Relaxed structures: Li2MgGeTe4

In Li2MgGeTe4, one Te atom in 16 was replaced by Br, Sb or I. All runs used one cell of 32 atoms, in which the atoms and the lattice relaxed.

Li2MgGeTe4 (I-4), relaxed in HSE06:
{"group": "I-4", "cell": {"a": 6.441, "c": 12.084}, "sites": [["Ge", "2d", 0, 0.5, 0.75], ["Li", "2a", 0, 0, 0], ["Li", "2c", 0, 0.5, 0.25], ["Mg", "2b", 0, 0, 0.5], ["Te", "8g", 0.2297, 0.738, 0.8722]]}

Br substituting for Te in Li2MgGeTe4 (I-4), 1 in 16, spin-polarized, relaxed in HSE06:
32
Lattice="6.449 6.4899 -0.1065 -6.3352 6.3759 -0.0135 -0.0297 6.3207 12.171" pbc="T T T"
Li -6.331 6.387 0.008
Te -1.457 4.895 1.388
Te -4.8 8.141 1.407
Te 1.652 8.143 1.53
Te -1.349 11.202 1.509
Ge 0.042 3.35 2.872
Li -3.187 6.45 2.983
Ge 0.111 9.643 2.983
Li 3.296 6.447 3.132
Te -1.451 8.167 4.446
Te 1.56 4.731 4.482
Te 1.637 11.114 4.472
Br 4.768 7.8 4.737
Mg 0 6.405 6.049
Li 3.251 9.419 5.994
Li -3.212 9.533 6.029
Mg -0.042 12.647 6.103
Te 4.704 11.301 7.451
Te 1.737 14.31 7.476
Te 1.694 7.914 7.662
Te -1.725 11.121 7.679
Ge 3.217 12.789 8.98
Li 0.059 16.018 8.96
Ge -3.169 12.734 9.105
Li -0.004 9.518 9.2
Te 1.719 11.328 10.507
Te -1.582 14.259 10.484
Te -1.713 7.763 10.596
Te -4.729 11.261 10.565
Mg -3.205 9.549 12.141
Mg 3.262 9.618 12.08
Li 0.113 12.859 12.084

Br substituting for Te in Li2MgGeTe4 (I-4), 1 in 16, spin-polarized, relaxed in PBEsol:
32
Lattice="6.4099 6.452 -0.0834 -6.2975 6.3393 -0.0076 -0.0146 6.31 12.0384" pbc="T T T"
Li -6.287 6.342 0.018
Te -1.473 4.898 1.374
Te -4.792 8.075 1.405
Te 1.658 8.077 1.532
Te -1.345 11.162 1.506
Ge -0.006 3.313 2.875
Li -3.18 6.422 2.965
Ge 0.118 9.594 2.974
Li 3.28 6.411 3.12
Te -1.462 8.125 4.423
Te 1.557 4.703 4.453
Te 1.674 11.049 4.459
Br 4.804 7.792 4.637
Li 3.289 9.36 5.907
Mg 0.023 6.396 6.001
Li -3.183 9.5 5.972
Mg -0.008 12.586 6.055
Te 4.678 11.241 7.368
Te 1.729 14.28 7.409
Te 1.712 7.934 7.571
Te -1.702 11.057 7.593
Ge 3.194 12.731 8.905
Li 0.048 15.946 8.882
Ge -3.14 12.685 9.016
Li 0.002 9.476 9.118
Te -4.726 11.209 10.447
Te 1.683 11.272 10.425
Te -1.541 14.193 10.409
Te -1.676 7.727 10.497
Mg -3.174 9.526 12.002
Mg 3.251 9.584 11.974
Li 0.139 12.812 11.99

Br substituting for Te in Li2MgGeTe4 (I-4), 1 in 16, spin-polarized, relaxed in r2SCAN:
32
Lattice="6.4648 6.5098 -0.101 -6.3511 6.3958 -0.0146 -0.0237 6.3442 12.1571" pbc="T T T"
Li -6.349 6.407 0.007
Te -1.467 4.91 1.381
Te -4.821 8.17 1.406
Te 1.665 8.17 1.529
Te -1.354 11.234 1.506
Ge 0.031 3.362 2.874
Li -3.199 6.474 2.982
Ge 0.114 9.673 2.984
Li 3.305 6.464 3.133
Te -1.452 8.191 4.449
Te 1.557 4.743 4.485
Te 1.646 11.15 4.474
Br 4.79 7.823 4.729
Mg 0.006 6.431 6.045
Li 3.275 9.45 5.982
Li -3.216 9.567 6.025
Mg -0.035 12.691 6.095
Te 4.725 11.339 7.439
Te 1.742 14.357 7.465
Te 1.706 7.943 7.647
Te -1.719 11.161 7.666
Ge 3.227 12.829 8.972
Li 0.062 16.069 8.956
Ge -3.171 12.778 9.095
Li 0.002 9.549 9.192
Te 1.728 11.362 10.504
Te -1.585 14.309 10.484
Te -1.716 7.789 10.587
Te -4.736 11.297 10.555
Mg -3.207 9.583 12.123
Mg 3.271 9.651 12.075
Li 0.123 12.905 12.077

Sb substituting for Te in Li2MgGeTe4 (I-4), 1 in 16, spin-polarized, relaxed in HSE06:
32
Lattice="6.4976 6.4079 -0.0468 -6.4847 6.3941 -0.0639 0.0217 6.2982 12.0385" pbc="T T T"
Li -6.445 6.383 -0.052
Mg -3.209 3.214 -0.026
Mg 3.294 3.281 0.021
Te -4.926 8.078 1.425
Te 1.417 8.137 1.383
Te -1.433 4.709 1.49
Te -1.491 11.245 1.561
Li -3.206 6.394 2.923
Li 2.943 6.419 2.944
Ge -0.011 3.115 2.99
Ge -0.002 9.63 2.955
Sb 4.981 7.939 4.369
Te -1.509 8.121 4.43
Te 1.618 11.045 4.39
Te 1.519 4.611 4.474
Mg -0.015 6.344 5.99
Li 3.133 9.496 5.978
Li -3.229 9.576 5.958
Mg 0.074 12.731 5.995
Te -1.699 11.191 7.525
Te 4.762 11.157 7.451
Te 1.844 14.255 7.488
Te 1.749 7.826 7.564
Li 0.054 15.925 8.911
Li 0.018 9.513 9.044
Ge -3.205 12.726 8.972
Ge 3.3 12.7 8.962
Te -4.726 11.223 10.437
Te -1.661 14.228 10.416
Te -1.651 7.743 10.498
Te 1.762 11.248 10.457
Li -0.015 12.694 11.929

Sb substituting for Te in Li2MgGeTe4 (I-4), 1 in 16, spin-polarized, relaxed in PBEsol:
32
Lattice="6.4735 6.3114 -0.0893 -6.4881 6.326 -0.08 -0.016 6.1608 11.8626" pbc="T T T"
Mg -3.206 3.175 -0.041
Mg 3.347 3.333 0.064
Te 1.304 8.053 1.236
Te -4.881 7.982 1.33
Te -1.452 4.647 1.485
Te -1.482 11.273 1.622
Ge -0.047 2.978 2.926
Li -3.233 6.314 2.877
Li 2.729 6.342 2.852
Ge -0.003 9.538 2.916
Sb 4.924 7.608 4.143
Te 1.472 4.482 4.428
Te -1.539 8.019 4.358
Te 1.702 10.842 4.351
Li 3.214 9.17 5.77
Mg 0.049 12.503 5.848
Mg -0.061 6.235 5.905
Li -3.25 9.449 5.854
Te 4.686 10.926 7.254
Te 1.792 14.073 7.307
Te 1.704 7.742 7.426
Te -1.731 11.018 7.405
Li -0.018 15.694 8.703
Ge 3.239 12.489 8.768
Ge -3.255 12.573 8.822
Li -0.026 9.369 8.913
Te -1.649 7.596 10.346
Te -4.767 11.028 10.261
Te 1.717 11.06 10.309
Te -1.679 14.054 10.27
Li -0.13 12.424 11.697
Li -6.436 12.471 11.778

Sb substituting for Te in Li2MgGeTe4 (I-4), 1 in 16, spin-polarized, relaxed in r2SCAN:
32
Lattice="6.5204 6.4278 -0.0482 -6.5085 6.415 -0.0657 0.0217 6.3151 12.0185" pbc="T T T"
Li -6.467 6.404 -0.056
Mg -3.221 3.224 -0.029
Mg 3.305 3.295 0.023
Te -4.942 8.107 1.415
Te 1.423 8.167 1.372
Te -1.442 4.72 1.482
Te -1.497 11.283 1.554
Li -3.218 6.414 2.917
Li 2.956 6.444 2.941
Ge -0.014 3.12 2.987
Ge -0.001 9.662 2.951
Sb 5.001 7.962 4.366
Te -1.512 8.145 4.429
Te 1.623 11.081 4.389
Te 1.521 4.627 4.471
Li -3.245 9.606 5.946
Mg -0.015 6.364 5.981
Li 3.155 9.516 5.956
Mg 0.07 12.767 5.983
Te 4.782 11.19 7.427
Te 1.754 7.85 7.544
Te -1.707 11.227 7.507
Te 1.846 14.293 7.464
Ge 3.31 12.735 8.943
Li 0.052 15.972 8.891
Li 0.016 9.541 9.029
Ge -3.219 12.767 8.956
Te -4.741 11.253 10.422
Te 1.769 11.279 10.445
Te -1.67 14.274 10.406
Te -1.66 7.765 10.485
Li -0.016 12.73 11.908

I substituting for Te in Li2MgGeTe4 (I-4), 1 in 16, spin-polarized, relaxed in HSE06:
32
Lattice="6.4695 6.5037 -0.0981 -6.3765 6.4105 -0.0154 -0.0306 6.3507 12.1993" pbc="T T T"
Li -6.342 6.417 0.01
Te -1.466 4.913 1.393
Te -4.811 8.176 1.401
Te 1.606 8.187 1.497
Te -1.363 11.228 1.489
Ge 0.047 3.347 2.874
Li 3.185 6.376 2.999
Li -3.188 6.491 2.97
Ge 0.086 9.676 2.985
Te 1.562 4.741 4.501
Te -1.462 8.201 4.464
Te 1.629 11.162 4.452
I 4.791 7.925 4.688
Li -3.231 9.581 6.037
Mg -0.003 6.424 6.053
Li 3.133 9.575 6.134
Mg 0.023 12.634 6.195
Te 4.721 11.36 7.505
Te 1.765 14.356 7.527
Te 1.664 7.919 7.712
Te -1.749 11.157 7.716
Ge 3.25 12.854 9.044
Li 0.052 16.079 8.975
Ge -3.197 12.787 9.128
Li -0.013 9.56 9.261
Te 1.741 11.379 10.55
Te -1.603 14.317 10.488
Te -4.753 11.307 10.585
Te -1.714 7.807 10.668
Li 0.078 12.9 12.092
Mg -3.093 16.047 12.081
Mg -3.224 9.612 12.178

I substituting for Te in Li2MgGeTe4 (I-4), 1 in 16, spin-polarized, relaxed in PBEsol (doubtful):
32
Lattice="6.4213 6.4504 -0.0627 -6.3413 6.3702 -0.0016 -0.0172 6.3499 12.0821" pbc="T T T"
Li -6.291 6.379 0.018
Te -4.793 8.078 1.447
Te -1.509 4.867 1.46
Te 1.556 8.104 1.476
Te -1.367 11.17 1.472
Ge 0.051 3.313 2.937
Li 3.135 6.318 2.9
Li -3.175 6.455 2.996
Ge 0.071 9.617 2.978
Te 1.642 11.088 4.442
Te 1.607 4.759 4.512
I 4.758 7.875 4.537
Te -1.484 8.16 4.463
Mg 0.027 6.438 6.03
Li -3.182 9.56 6.016
Li 3.162 9.516 6.053
Mg 0.038 12.575 6.144
Te 4.688 11.297 7.444
Te 1.744 14.317 7.469
Te 1.68 7.957 7.654
Te -1.716 11.104 7.663
Li 0.046 16.007 8.916
Ge 3.212 12.789 8.991
Ge -3.163 12.748 9.067
Li -0.001 9.537 9.211
Te -1.549 14.256 10.431
Te -4.745 11.262 10.491
Te 1.703 11.325 10.512
Te -1.683 7.784 10.58
Li 0.037 12.806 12.042
Mg -3.075 15.946 12.009
Mg -3.198 9.588 12.065

I substituting for Te in Li2MgGeTe4 (I-4), 1 in 16, spin-polarized, relaxed in r2SCAN:
32
Lattice="6.4901 6.5245 -0.0941 -6.3964 6.4306 -0.0153 -0.027 6.3745 12.1857" pbc="T T T"
Li -6.362 6.435 0.01
Te -1.477 4.926 1.388
Te -4.826 8.201 1.397
Te 1.615 8.214 1.495
Te -1.369 11.261 1.485
Ge 0.046 3.359 2.868
Li 3.194 6.395 2.999
Li -3.2 6.512 2.973
Ge 0.088 9.707 2.984
Te 1.56 4.754 4.505
Te -1.462 8.227 4.468
Te 1.635 11.2 4.454
I 4.814 7.954 4.683
Mg 0 6.447 6.048
Li -3.238 9.615 6.034
Li 3.148 9.609 6.129
Mg 0.028 12.681 6.187
Te 4.741 11.401 7.494
Te 1.772 14.403 7.515
Te 1.671 7.946 7.7
Te -1.746 11.198 7.704
Ge 3.262 12.896 9.037
Li 0.057 16.133 8.967
Ge -3.202 12.831 9.119
Li -0.009 9.593 9.255
Te 1.752 11.415 10.547
Te -1.607 14.369 10.483
Te -4.763 11.342 10.576
Te -1.72 7.835 10.663
Li 0.081 12.945 12.082
Mg -3.099 16.1 12.071
Mg -3.231 9.645 12.164
